Relaxed surfaces of PbSn2O6 (Pbcn)

Miller indices refer to the conventional cell with roughly a = 14.5 Å, b = 5.8 Å, c = 5.3 Å. A slab's termination, or an adsorbate's site, needn't be the most stable one. Unless it was free, the lattice is the bulk crystal's, which may come from another functional.

A (100) slab (48 O, 8 Pb and 16 Sn atoms), relaxed in r2SCAN:
72
Lattice="5.8233 0 0 0 10.6173 0 0 0 28.9211" pbc="T T F"
Pb 4.557 3.687 7.104
Pb 1.811 0.905 7.199
O 3.504 2.171 8.268
O 0.432 2.637 8.346
O 1.881 5.334 8.276
O 5.625 10.518 8.347
O 2.549 9.981 8.451
O 0.668 7.494 8.558
O 5.053 5.08 8.726
O 2.022 6.609 8.673
Sn 4.849 1.339 9.536
Sn 1.045 9.425 9.563
Sn 0.868 4.075 9.719
Sn 5 6.697 9.86
O 5.128 8.562 10.578
O 0.66 0.551 10.7
O 5.149 3.105 10.73
O 3.577 0.537 10.932
O 2.252 3.181 10.9
O 0.656 5.782 10.888
O 2.251 8.454 10.945
O 3.559 5.832 10.967
Sn 1.939 1.413 11.978
Sn 3.86 4.029 11.998
Sn 3.846 9.409 11.968
Sn 2.011 6.737 12.067
O 3.421 2.367 13.12
O 2.375 5.009 13.122
O 3.53 7.701 13.094
O 2.357 10.342 13.104
O 0.599 2.235 13.274
O 5.178 4.881 13.301
O 0.636 7.564 13.294
O 5.205 10.187 13.272
Pb 4.758 1.308 14.443
Pb 1.034 3.973 14.443
Pb 4.79 6.644 14.478
Pb 1.066 9.31 14.478
O 0.618 0.43 15.649
O 5.187 3.053 15.627
O 0.646 5.736 15.62
O 5.224 8.382 15.647
O 3.466 0.275 15.818
O 2.294 2.917 15.828
O 3.448 5.608 15.799
O 2.402 8.25 15.801
Sn 3.812 3.88 16.854
Sn 1.964 6.589 16.923
Sn 3.884 9.204 16.943
Sn 1.977 1.209 16.953
O 3.573 2.164 17.977
O 2.264 4.785 17.954
O 5.168 4.835 18.033
O 3.571 7.437 18.021
O 2.246 10.08 17.989
O 0.674 7.513 18.191
O 5.163 10.066 18.222
O 0.695 2.055 18.343
Sn 0.823 3.92 19.061
Sn 4.955 6.542 19.202
Sn 4.778 1.193 19.358
Sn 0.974 9.278 19.385
O 3.802 4.008 20.248
O 0.771 5.537 20.195
O 5.155 3.123 20.363
O 3.274 0.636 20.47
O 0.198 0.099 20.574
O 3.942 5.283 20.645
O 5.391 7.981 20.575
O 2.319 8.446 20.653
Pb 4.013 9.713 21.722
Pb 1.267 6.931 21.817

A (100) slab (24 O, 4 Pb and 8 Sn atoms), relaxed in r2SCAN with the first 16 atoms held:
36
Lattice="5.3087 0 0 0 5.8233 0 0 0 28.7418" pbc="T T F"
O 5.026 0.551 11.757
O 2.372 5.272 11.757
O 2.236 2.289 11.936
O 4.89 3.534 11.936
Pb 3.981 1.856 13.109
Pb 1.327 3.967 13.109
O 0.419 2.289 14.281
O 3.073 3.534 14.281
O 2.937 0.551 14.461
O 0.283 5.272 14.461
Sn 1.242 0.951 15.567
Sn 3.896 4.873 15.567
O 4.793 0.649 16.631
O 2.139 5.175 16.631
O 2.139 2.263 16.837
O 4.793 3.56 16.837
O 2.341 2.353 7.254
O 4.996 3.47 7.254
Sn 3.956 2.172 8.351
Sn 1.301 3.651 8.351
O 3.174 0.67 9.532
O 0.411 2.175 9.466
O 3.066 3.648 9.466
O 0.52 5.154 9.532
Sn 1.426 0.911 10.652
Sn 4.08 4.912 10.652
Sn 3.908 1.998 17.899
Sn 1.254 3.826 17.899
O 0.292 2.344 19.037
O 2.946 3.48 19.037
O 3.017 0.687 19.144
O 0.363 5.136 19.144
Pb 1.271 0.889 20.35
Pb 3.925 4.934 20.35
O 4.911 0.652 21.503
O 2.256 5.171 21.503

A (310) slab (72 O, 12 Pb and 24 Sn atoms), relaxed in r2SCAN:
108
Lattice="5.3087 0 0 0 22.7043 0 0 0 24.4581" pbc="T T F"
O 0.323 0.118 7.201
O 2.331 11.47 7.201
O 2.247 4.001 7.272
O 0.407 15.354 7.272
O 0.144 7.735 7.367
O 2.51 19.088 7.367
O 3.047 1.173 7.916
O 4.915 12.525 7.916
Sn 3.776 3.058 8.049
O 4.781 4.928 8.016
O 2.883 8.549 7.976
Pb 3.91 10.46 7.972
Sn 4.187 14.41 8.049
O 3.181 16.28 8.016
O 5.08 19.901 7.976
Pb 4.053 21.812 7.972
Sn 3.935 6.77 8.149
Sn 4.028 18.122 8.149
O 0.253 2.616 8.853
O 0.389 10.062 8.95
O 2.401 13.968 8.853
O 2.265 21.414 8.95
Sn 1.245 4.463 8.989
O 2.14 6.294 8.957
Sn 1.409 15.815 8.989
O 0.515 17.646 8.957
Pb 1.293 0.731 9.072
Sn 1.194 8.181 9.064
Pb 1.361 12.083 9.072
Sn 1.46 19.533 9.064
O 2.888 3.462 9.82
O 5.075 14.814 9.82
O 4.8 7.313 9.911
O 3.045 11.01 9.886
O 3.163 18.666 9.911
O 4.918 22.362 9.886
O 0.41 4.692 10.864
O 2.109 8.42 10.931
O 2.244 16.044 10.864
O 0.546 19.772 10.931
O 2.363 0.878 10.99
O 0.292 12.23 10.99
Pb 3.994 3.674 11.643
Pb 3.969 15.026 11.643
O 5.033 1.803 11.708
O 3.088 5.717 11.722
Sn 3.871 7.582 11.68
Sn 3.893 11.296 11.699
O 2.93 13.155 11.708
O 4.875 17.069 11.722
Sn 4.092 18.934 11.68
Sn 4.07 22.649 11.699
O 4.784 9.476 11.784
O 3.179 20.828 11.784
O 2.221 3.245 12.736
O 0.276 7.159 12.75
O 2.129 10.838 12.674
O 0.434 14.597 12.736
O 2.378 18.511 12.75
O 0.525 22.19 12.674
Sn 1.437 1.38 12.778
Pb 1.315 5.288 12.815
Sn 1.239 9.017 12.759
Sn 1.217 12.732 12.778
Pb 1.34 16.64 12.815
Sn 1.416 20.369 12.759
O 3.2 0.542 13.527
O 2.946 8.083 13.468
O 4.763 11.894 13.527
O 5.017 19.436 13.468
O 4.898 4.27 13.594
O 3.064 15.622 13.594
O 0.508 1.648 14.547
O 2.146 13 14.547
O 2.421 5.499 14.638
O 0.391 9.304 14.572
O 0.234 16.851 14.638
O 2.264 20.656 14.572
Sn 4.114 0.78 15.394
Pb 4.015 8.231 15.386
Sn 3.849 12.133 15.394
Pb 3.948 19.583 15.386
O 3.169 2.668 15.501
Sn 4.064 4.499 15.469
O 3.043 10.252 15.509
O 4.794 14.02 15.501
Sn 3.899 15.851 15.469
O 4.92 21.604 15.509
O 5.055 6.346 15.605
O 2.908 17.698 15.605
Sn 1.374 2.192 16.309
Sn 1.281 13.544 16.309
O 0.527 4.033 16.442
Sn 1.532 5.904 16.409
O 2.127 15.386 16.442
Sn 1.122 17.256 16.409
O 2.425 0.413 16.482
O 2.261 7.788 16.542
Pb 1.256 9.854 16.486
O 0.229 11.765 16.482
O 0.393 19.141 16.542
Pb 1.399 21.206 16.486
O 5.164 1.226 17.092
O 2.799 12.578 17.092
O 3.061 4.96 17.186
O 4.902 16.312 17.186
O 4.985 8.844 17.257
O 2.978 20.196 17.257

A (110) slab (48 O, 8 Pb and 16 Sn atoms), relaxed in r2SCAN:
72
Lattice="5.3087 0 0 0 15.6267 0 0 0 24.9469" pbc="T T F"
O 5.132 6.976 7.155
O 2.831 14.79 7.155
O 2.069 1.973 7.933
O 0.585 9.787 7.933
O 2.877 4.803 8.025
O 5.086 12.616 8.025
Sn 3.589 0.765 8.165
Pb 1.336 6.095 8.213
Sn 4.374 8.578 8.165
Pb 1.319 13.909 8.213
O 0.092 0.03 8.609
O 2.562 7.843 8.609
O 4.615 2.449 9.005
O 3.348 10.262 9.005
Sn 1.078 1.617 9.656
O 0.125 5.207 9.744
Sn 1.577 9.43 9.656
O 2.529 13.02 9.744
Sn 3.691 4.104 9.752
Sn 4.272 11.917 9.752
O 2.712 0.239 9.905
O 5.251 8.052 9.905
O 1.993 3.213 10.533
O 0.661 11.026 10.533
O 2.76 5.723 10.742
O 5.203 13.537 10.742
O 0.326 0.88 11.413
O 2.329 8.693 11.413
Pb 3.972 7.363 11.534
Pb 3.991 15.176 11.534
Sn 1.087 4.768 11.578
Sn 1.567 12.582 11.578
O 4.608 3.726 11.666
O 3.355 11.539 11.666
O 0.374 6.479 12.368
O 2.28 14.293 12.368
O 3.029 1.334 12.579
O 4.934 9.147 12.579
O 1.953 4.088 13.281
O 0.701 11.901 13.281
Pb 1.317 0.45 13.413
Sn 3.742 3.045 13.369
Pb 1.337 8.264 13.413
Sn 4.221 10.859 13.369
O 2.98 6.934 13.534
O 4.983 14.747 13.534
O 0.106 2.09 14.205
O 2.549 9.903 14.205
O 4.648 4.6 14.414
O 3.315 12.414 14.414
O 0.058 7.575 15.042
O 2.597 15.388 15.042
O 2.78 2.607 15.203
Sn 1.037 3.71 15.195
O 5.183 10.42 15.203
Sn 1.617 11.523 15.195
Sn 3.732 6.196 15.291
Sn 4.231 14.01 15.291
O 1.96 5.365 15.942
O 0.694 13.178 15.942
O 2.747 7.784 16.338
O 5.216 15.597 16.338
Pb 3.99 1.718 16.734
Pb 3.973 9.531 16.734
Sn 0.934 7.049 16.782
Sn 1.72 14.862 16.782
O 0.223 3.01 16.922
O 2.432 10.824 16.922
O 4.723 5.84 17.014
O 3.24 13.653 17.014
O 2.477 0.837 17.792
O 0.177 8.65 17.792

A (311) slab (96 O, 16 Pb and 32 Sn atoms), relaxed in r2SCAN:
144
Lattice="7.8799 0 0 2.8493 18.6762 0 0 0 26.2226" pbc="T T F"
O 6.65 12.597 7.193
O 7.432 0.151 7.312
O 0.895 2.767 7.505
O 3.053 6.116 7.536
O 4.126 8.862 7.628
O 7.87 15.344 7.566
O 3.421 11.838 7.655
O 7.207 18.192 7.704
O 7.88 5.767 7.764
O 4.816 15.079 8.123
O 5.534 2.441 8.188
Sn 1.136 0.928 8.278
Pb 7.216 3.89 8.347
O 9.066 8.566 8.335
Sn 2.734 10.087 8.312
Pb 8.287 13.397 8.272
Sn 6.415 16.48 8.28
Sn 4.595 7.091 8.423
O 8.759 11.115 8.428
Pb 5.056 12.825 8.523
O 4.571 17.599 8.462
Sn 5.912 0.383 8.581
O 5.305 5.14 8.553
Pb 3.745 3.676 8.786
Sn 1.526 6.528 8.787
Sn 7.407 9.665 8.932
Sn 3.204 16.117 8.88
O 2.867 1.687 9.12
O 2.268 14.253 9.108
O 6.34 7.894 9.23
O 5.795 10.777 9.348
O 9.451 17.136 9.428
O 1.991 4.603 9.584
O 7.634 1.14 9.749
O 6.87 13.513 9.855
O 3.267 7.165 9.963
O 3.025 10.115 10.305
O 6.668 16.439 10.292
O 5.116 0.288 10.544
O 7.304 3.913 10.52
O 4.233 12.767 10.572
O 8.472 6.485 10.704
O 3.738 15.723 10.805
O 4.356 3.334 10.866
O 7.823 9.402 10.888
Sn 2.715 13.944 11.211
Sn 8.456 17.041 11.246
Pb 3.466 1.413 11.318
Sn 6.897 7.585 11.321
Pb 4.897 10.769 11.317
O 9.141 12.477 11.254
O 4.814 18.538 11.349
Sn 1.166 4.576 11.457
O 5.481 6.084 11.5
O 8.835 15.052 11.583
Pb 8.001 1.088 11.819
O 1.644 2.615 11.777
O 5.165 8.665 11.762
Sn 7.394 13.555 11.782
Sn 5.293 16.611 11.811
Sn 3.718 7.18 11.914
Pb 9.471 10.438 11.851
Sn 5.878 4.133 11.957
O 6.539 11.726 12.289
O 9.993 17.838 12.293
O 2.726 5.427 12.442
O 2.188 8.379 12.481
O 5.839 14.669 12.465
O 6.313 2.178 12.576
O 7.037 17.27 12.741
O 3.432 11.053 12.896
O 7.648 4.703 12.997
O 3.081 13.973 13.226
O 7.297 7.623 13.326
O 3.693 1.406 13.482
O 4.416 16.498 13.647
O 8.541 10.298 13.742
O 4.89 4.007 13.758
O 8.003 13.249 13.781
O 0.736 0.838 13.93
O 4.19 6.95 13.934
Sn 7.012 11.496 14.309
Sn 4.851 14.543 14.266
Sn 5.436 2.066 14.411
Sn 3.335 5.122 14.44
Pb 1.259 8.239 14.372
O 9.086 16.061 14.446
Pb 2.728 17.588 14.404
O 5.564 10.011 14.461
O 1.895 3.625 14.639
O 5.248 12.593 14.722
Sn 9.563 14.101 14.766
O 5.915 0.139 14.873
Pb 5.832 7.908 14.905
Sn 3.832 11.092 14.901
Pb 7.263 17.263 14.905
Sn 2.274 1.635 14.977
Sn 8.014 4.732 15.012
O 1.588 6.199 14.969
O 2.906 9.274 15.334
O 6.991 2.954 15.418
O 6.374 15.343 15.357
O 2.257 12.191 15.518
O 6.497 5.909 15.651
O 3.425 14.763 15.703
O 5.613 18.388 15.679
O 4.062 2.237 15.93
O 7.704 8.561 15.917
O 7.463 11.511 16.26
O 3.859 5.164 16.368
O 3.095 17.536 16.473
O 8.738 14.073 16.639
O 1.278 1.54 16.795
O 4.934 7.899 16.874
O 4.389 10.782 16.993
O 8.461 4.423 17.114
O 7.862 16.989 17.103
Sn 7.526 2.559 17.343
Sn 3.323 9.011 17.291
Sn 9.204 12.148 17.435
Pb 6.985 15 17.436
Sn 4.817 18.293 17.641
Pb 5.674 5.851 17.699
O 5.425 13.536 17.67
O 6.158 1.077 17.761
O 1.971 7.562 17.795
Sn 6.134 11.585 17.8
Sn 4.314 2.196 17.943
Sn 7.996 8.589 17.911
O 1.663 10.111 17.887
Pb 3.513 14.786 17.875
Sn 9.593 17.748 17.945
Pb 2.443 5.279 17.951
O 5.196 16.235 18.035
O 5.913 3.597 18.099
O 3.522 0.484 18.518
O 2.849 12.91 18.458
O 7.309 6.838 18.568
O 6.604 9.814 18.594
O 2.86 3.332 18.657
O 7.676 12.56 18.687
O 9.834 15.909 18.717
O 3.297 18.526 18.91
O 4.079 6.079 19.03

A (210) slab (72 O, 12 Pb and 24 Sn atoms), relaxed in r2SCAN:
108
Lattice="5.3087 0 0 0 18.5991 0 0 0 28.9238" pbc="T T F"
O 0.54 8.014 7.22
O 5.17 5.049 7.338
Sn 4.377 6.869 7.812
O 2.577 11.639 8.08
O 3.338 8.742 8.161
O 2.544 6.317 8.386
Pb 1.393 4.487 8.576
Sn 4.113 10.549 8.643
O 0.36 15.351 8.69
O 2.966 3.242 8.807
O 5.143 12.328 8.842
Sn 1.553 8.13 8.981
Pb 4.088 14.2 9.231
O 0.601 9.906 9.342
O 2.184 0.482 9.546
O 5.241 6.913 9.631
O 3.071 16.234 9.595
Sn 1.523 11.743 9.834
O 2.307 13.612 10.115
Sn 3.762 18.071 10.108
O 0.211 4.155 10.326
O 4.762 1.314 10.404
O 3.227 10.708 10.472
Sn 3.791 3.095 10.672
Pb 1.317 15.594 10.651
O 2.313 7.937 10.877
O 0.218 17.46 10.86
O 2.843 4.935 11.113
O 4.948 14.353 11.214
Sn 1.208 0.671 11.317
Pb 4.002 6.757 11.407
O 2.091 2.478 11.662
O 0.588 11.597 11.7
O 2.864 18.106 11.919
O 4.918 8.748 11.959
Sn 1.183 4.277 12.202
Sn 4.137 10.603 12.254
O 0.428 6.135 12.46
O 4.709 3.317 12.615
O 2.358 15.32 12.558
O 3.214 12.436 12.779
Pb 1.356 8.124 12.975
Sn 4.078 14.258 13.024
O 0.386 0.516 13.19
O 2.406 9.984 13.209
O 3.061 6.931 13.414
O 5.029 16.061 13.488
Sn 1.444 11.808 13.63
Pb 3.988 17.924 13.722
O 0.535 13.605 13.915
O 2.12 4.157 14.011
O 5.069 10.705 14.082
O 3.09 1.316 14.208
Sn 3.879 3.156 14.471
Sn 1.43 15.443 14.452
O 2.219 17.283 14.716
O 0.24 7.894 14.842
O 3.189 14.443 14.912
O 4.774 4.995 15.008
Pb 1.32 0.675 15.202
Sn 3.865 6.792 15.294
O 0.28 2.539 15.435
O 2.248 11.668 15.509
O 2.902 8.615 15.715
O 4.923 18.083 15.734
Sn 1.231 4.341 15.9
Pb 3.953 10.475 15.949
O 2.095 6.163 16.145
O 0.599 15.282 16.309
O 2.95 3.279 16.366
O 4.881 12.464 16.464
Sn 1.172 7.996 16.67
Sn 4.126 14.323 16.722
O 2.444 0.493 17.004
O 0.391 9.851 16.965
O 4.721 7.002 17.224
O 3.218 16.121 17.262
Pb 1.306 11.842 17.516
Sn 4.1 17.928 17.607
O 0.361 4.246 17.71
O 2.466 13.664 17.811
O 2.996 10.662 18.047
O 5.09 1.139 18.064
Pb 3.992 3.005 18.273
Sn 1.518 15.504 18.252
O 2.082 7.891 18.451
O 0.547 17.285 18.52
O 5.098 14.444 18.598
Sn 1.547 0.529 18.815
O 3.002 4.987 18.809
Sn 3.786 6.856 19.09
O 2.237 2.365 19.328
O 0.068 11.686 19.293
O 3.125 18.117 19.378
O 4.707 8.693 19.582
Pb 1.22 4.399 19.693
Sn 3.756 10.469 19.943
O 0.165 6.271 20.082
O 2.343 15.357 20.117
O 4.949 3.248 20.233
Sn 1.196 8.05 20.281
Pb 3.916 14.112 20.348
O 2.764 12.283 20.538
O 2.732 6.961 20.844
O 1.97 9.857 20.762
Sn 0.932 11.73 21.112
O 0.138 13.55 21.586
O 4.768 10.585 21.704

A (010) slab (48 O, 8 Pb and 16 Sn atoms), relaxed in r2SCAN:
72
Lattice="5.3087 0 0 0 14.5011 0 0 0 27.7339" pbc="T T F"
O 2.833 1.203 7.149
O 5.13 13.298 7.149
Pb 1.327 0 7.83
Sn 3.575 2.333 8.686
Sn 4.388 12.168 8.686
O 0.079 1.485 8.8
O 2.575 13.016 8.8
O 2.046 3.523 8.924
O 0.608 10.978 8.924
O 2.68 1.152 10.068
O 4.595 3.557 10.11
O 2.859 6.105 10.085
O 5.104 8.396 10.085
O 3.368 10.944 10.11
O 5.283 13.35 10.068
Sn 1.064 2.553 10.401
Sn 1.59 11.948 10.401
Pb 1.327 7.251 10.746
Pb 3.981 0 11.397
Sn 3.687 4.836 11.426
Sn 4.276 9.665 11.426
O 0.336 1.24 11.777
O 1.995 3.701 11.805
O 0.119 5.855 11.848
O 2.535 8.646 11.848
O 0.659 10.8 11.805
O 2.319 13.261 11.777
O 3.002 1.175 13.031
O 4.605 3.748 13.045
O 2.766 5.943 12.963
O 5.197 8.558 12.963
O 3.358 10.753 13.045
O 4.961 13.326 13.031
Sn 1.084 4.751 13.356
Sn 1.57 9.75 13.356
Pb 1.327 0 13.5
Pb 3.981 7.251 14.234
Sn 3.739 2.499 14.378
Sn 4.224 12.002 14.378
O 1.951 3.503 14.689
O 0.347 6.076 14.703
O 2.307 8.425 14.703
O 0.704 10.998 14.689
O 0.112 1.308 14.771
O 2.543 13.193 14.771
O 2.774 1.396 15.886
O 4.65 3.55 15.929
O 3.313 10.951 15.929
O 5.189 13.105 15.886
O 2.99 6.011 15.957
O 4.973 8.49 15.957
Sn 1.033 2.415 16.308
Pb 1.327 7.251 16.337
Sn 1.621 12.086 16.308
Pb 3.981 0 16.988
Sn 3.719 4.698 17.333
Sn 4.244 9.804 17.333
O 0.204 1.145 17.649
O 1.941 3.693 17.624
O 0.713 10.808 17.624
O 2.45 13.356 17.649
O 0.025 6.099 17.666
O 2.629 8.402 17.666
O 4.701 3.727 18.81
O 3.262 10.774 18.81
O 2.733 5.766 18.934
O 5.229 8.735 18.934
Sn 0.921 4.917 19.048
Sn 1.733 9.584 19.048
Pb 3.981 7.251 19.904
O 0.179 6.047 20.585
O 2.476 8.454 20.585

A (211) slab (72 O, 12 Pb and 24 Sn atoms), relaxed in r2SCAN:
108
Lattice="7.8799 0 0 -0.7271 16.4878 0 0 0 25.7721" pbc="T T F"
O 3.717 10.522 7.129
O 4.141 7.546 7.639
O 0.928 9.737 7.791
Sn 2.754 8.893 8.062
Pb 5.202 11.554 8.057
O 3.14 4.726 8.166
O 0.041 4.571 8.348
O 1.287 7.298 8.448
O 0.951 1.675 8.627
O 6.788 12.68 8.598
Sn 4.637 5.989 8.805
Sn -0.343 8.539 8.753
O 6.701 15.645 8.836
O 5.913 9.755 9.007
O 3.702 14.858 9.243
O 5.516 1.452 9.282
Pb 7.238 2.862 9.305
O 5.391 4.17 9.342
Sn 1.561 5.457 9.254
O 6.371 6.958 9.41
Sn 1.146 0.002 9.719
Pb 3.751 2.791 9.664
O 4.129 11.969 9.842
O 3.041 9.349 10.009
Sn 5.167 15.993 10.034
O 0.962 14.503 10.1
Sn 2.763 13.434 10.218
O 3.306 6.34 10.29
O 2.904 0.874 10.38
O 1.99 3.763 10.411
O 1.273 11.963 10.358
Sn -0.517 13.085 10.556
O -0.005 8.737 10.723
Pb 4.896 10.143 10.979
O 7.632 0.49 11.109
O 0.62 5.853 11.125
O 5.825 14.252 11.18
O 7.309 3.291 11.434
Pb 1.564 10.058 11.414
Sn 6.924 7.04 11.497
O 6.565 11.366 11.506
O 4.357 2.835 11.803
O 5.177 8.191 11.787
O 4.387 16.289 11.943
O 5.485 5.65 12.004
Sn 1.186 4.138 12.23
Sn 3.697 6.746 12.22
O 3.095 13.742 12.153
O 3.392 10.824 12.35
O 2.229 8.116 12.488
Pb 3.483 1.035 12.596
O 0.138 13.182 12.658
Sn 5.847 3.794 12.784
O 1.196 16.045 12.787
O 1.653 2.31 12.985
Sn 4.883 14.56 12.988
O 2.711 5.173 13.114
Pb 0.094 0.832 13.176
O 0.621 10.239 13.284
O 7.338 7.531 13.422
Sn 1.663 14.216 13.542
O 7.634 4.613 13.619
Sn 7.032 11.609 13.552
O 6.342 2.066 13.829
O 5.244 12.705 13.768
O 5.552 10.163 13.986
O 6.372 15.52 13.969
O 4.164 6.989 14.266
Sn 3.806 11.315 14.275
O 3.42 15.064 14.338
Pb 1.285 8.297 14.358
O 4.904 4.103 14.592
O 2.23 12.501 14.647
O 3.825 1.377 14.663
Pb 5.833 8.212 14.793
O 2.855 9.618 15.049
Sn 3.366 5.269 15.216
O 0.673 0.993 15.393
O 1.577 6.392 15.414
O 0.859 14.591 15.361
O -0.456 12.015 15.482
Sn 0.086 4.921 15.554
Sn 5.562 2.362 15.738
O 1.888 3.851 15.672
O -0.192 9.006 15.763
O 6.6 6.386 15.93
Sn 2.431 1.865 16.053
Pb 6.978 15.563 16.108
O 4.358 11.397 16.362
O 5.338 14.185 16.43
O 5.94 0.415 16.49
O 7.027 3.496 16.529
Sn 1.288 12.897 16.518
Pb 3.491 15.493 16.467
O 4.817 8.6 16.765
O 4.028 2.71 16.936
Sn 3.192 9.816 17.019
Sn 6.092 12.366 16.967
O 2.626 0.192 17.145
O 3.941 5.675 17.174
O 1.562 11.057 17.324
O 2.808 13.783 17.424
O -0.291 13.628 17.606
Pb 5.527 6.801 17.715
Sn 0.096 9.462 17.71
O 1.922 8.618 17.981
O 6.588 10.809 18.133
O 7.012 7.832 18.643
